Relaxed crystal structures

LaFeC (P42/mmc), relaxed in r2SCAN:
{"group": "P4_2/mmc", "cell": {"a": 3.801, "c": 7.673}, "sites": [["La", "2e", 0, 0, 0.25], ["Fe", "2b", 0.5, 0.5, 0], ["C", "2c", 0, 0.5, 0]]}

Mn2FeC (P21/c), relaxed in r2SCAN:
{"group": "P2_1/c", "cell": {"a": 4.641, "b": 5.137, "c": 8.28, "beta": 123.3}, "sites": [["Mn", "4e", 0.1124, 0.1917, 0.4435], ["Mn", "4e", 0.2535, 0.6733, 0.4207], ["Fe", "4e", 0.431, 0.0465, 0.2541], ["C", "4e", 0.1845, 0.1261, 0.7336]]}

Sc2FeC2 (I4/mmm), relaxed in r2SCAN:
{"group": "I4/mmm", "cell": {"a": 3.288, "c": 12.348}, "sites": [["Sc", "4e", 0, 0, 0.3407], ["Fe", "2a", 0, 0, 0], ["C", "4e", 0, 0, 0.1531]]}

Er3Fe2C3 (Pnma), relaxed in r2SCAN:
{"group": "Pnma", "cell": {"a": 6.191, "b": 4.997, "c": 15.526}, "sites": [["Er", "4c", 0.0147, 0.25, 0.8696], ["Er", "4c", 0.3408, 0.25, 0.053], ["Er", "4c", 0.6949, 0.25, 0.2325], ["Fe", "4c", 0.5532, 0.25, 0.8195], ["Fe", "4c", 0.8152, 0.25, 0.036], ["C", "4c", 0.6461, 0.25, 0.9338], ["C", "4c", 0.7896, 0.25, 0.7448], ["C", "4c", 0.9897, 0.25, 0.1299]]}

Th11Fe12C18 (I-43m), relaxed in r2SCAN:
{"group": "I-43m", "cell": {"a": 10.519}, "sites": [["Th", "2a", 0, 0, 0], ["Th", "8c", 0.7951, 0.7951, 0.7951], ["Th", "12d", 0.25, 0.5, 0], ["Fe", "24g", 0.0791, 0.0791, 0.2706], ["C", "24g", 0.2552, 0.2552, 0.0412], ["C", "12e", 0.4338, 0, 0]]}

Lu9Fe5C9 (P21/m), relaxed in r2SCAN:
{"group": "P2_1/m", "cell": {"a": 6.191, "b": 4.891, "c": 22.126, "beta": 100.17}, "sites": [["Lu", "2e", 0.9403, 0.25, 0.9073], ["Lu", "2e", 0.367, 0.25, 0.0353], ["Lu", "2e", 0.8101, 0.25, 0.1614], ["Lu", "2e", 0.327, 0.25, 0.1875], ["Lu", "2e", 0.0576, 0.25, 0.3088], ["Lu", "2e", 0.0883, 0.25, 0.5931], ["Lu", "2e", 0.6591, 0.25, 0.4749], ["Lu", "2e", 0.6037, 0.25, 0.6215], ["Lu", "2e", 0.3348, 0.25, 0.7414], ["Fe", "2e", 0.4634, 0.25, 0.8745], ["Fe", "2e", 0.8403, 0.25, 0.0265], ["Fe", "2e", 0.6286, 0.25, 0.3441], ["Fe", "2e", 0.1859, 0.25, 0.4403], ["Fe", "2e", 0.9046, 0.25, 0.7765], ["C", "2e", 0.6195, 0.25, 0.9559], ["C", "2e", 0.6641, 0.25, 0.8177], ["C", "2e", 0.0612, 0.25, 0.0936], ["C", "2e", 0.6617, 0.25, 0.2647], ["C", "2e", 0.8908, 0.25, 0.3965], ["C", "2e", 0.3329, 0.25, 0.5218], ["C", "2e", 0.3888, 0.25, 0.3851], ["C", "2e", 0.9374, 0.25, 0.6963], ["C", "2e", 0.1689, 0.25, 0.828]]}

Y11Fe12C18 (I-43m), relaxed in r2SCAN:
{"group": "I-43m", "cell": {"a": 10.147}, "sites": [["Y", "2a", 0, 0, 0], ["Y", "8c", 0.7937, 0.7937, 0.7937], ["Y", "12d", 0.25, 0.5, 0], ["Fe", "24g", 0.0797, 0.0797, 0.2706], ["C", "24g", 0.2549, 0.2549, 0.0413], ["C", "12e", 0.4321, 0, 0]]}

Y11Fe12C18 (Pmm2), relaxed in r2SCAN:
{"group": "Pmm2", "cell": {"a": 6.828, "b": 10.207, "c": 7.528}, "sites": [["Y", "4i", 0.2491, 0.165, 0.324], ["Y", "2f", 0.2492, 0.5, 0.3305], ["Y", "1c", 0.5, 0, 0.684], ["Y", "2g", 0, 0.32, 0.6868], ["Y", "2h", 0.5, 0.3333, 0.6897], ["Fe", "2e", 0.2535, 0, -0.0108], ["Fe", "4i", 0.2488, 0.3351, 0.0062], ["Fe", "2g", 0, 0.1659, -0.009], ["Fe", "2h", 0.5, 0.1694, 0.0061], ["Fe", "1b", 0, 0.5, 0.0023], ["Fe", "1d", 0.5, 0.5, 0.0058], ["C", "1a", 0, 0, 0.1625], ["C", "1c", 0.5, 0, 0.1776], ["C", "2g", 0, 0.3352, 0.1821], ["C", "2h", 0.5, 0.3323, 0.1854], ["C", "1a", 0, 0, 0.3474], ["C", "1c", 0.5, 0, 0.3701], ["C", "2g", 0, 0.3315, 0.3735], ["C", "2h", 0.5, 0.3329, 0.3763], ["C", "4i", 0.2624, 0.1734, 0.84], ["C", "2f", 0.2478, 0.5, 0.8374]]}

Y11Fe12C18 (I4/mmm), relaxed in r2SCAN:
{"group": "I4/mmm", "cell": {"a": 3.423, "c": 85.545}, "sites": [["Y", "2a", 0, 0, 0], ["Y", "4e", 0, 0, 0.089], ["Y", "4e", 0, 0, 0.1769], ["Y", "4e", 0, 0, 0.2649], ["Y", "4e", 0, 0, 0.3548], ["Y", "4e", 0, 0, 0.4426], ["Fe", "8g", 0, 0.5, 0.0292], ["Fe", "8g", 0, 0.5, 0.1166], ["Fe", "8g", 0, 0.5, 0.2045], ["C", "4e", 0, 0, 0.0445], ["C", "4e", 0, 0, 0.0615], ["C", "4e", 0, 0, 0.1324], ["C", "4e", 0, 0, 0.1492], ["C", "4e", 0, 0, 0.22], ["C", "4e", 0, 0, 0.2364], ["C", "4e", 0, 0, 0.3102], ["C", "4e", 0, 0, 0.398], ["C", "4e", 0, 0, 0.4829]]}
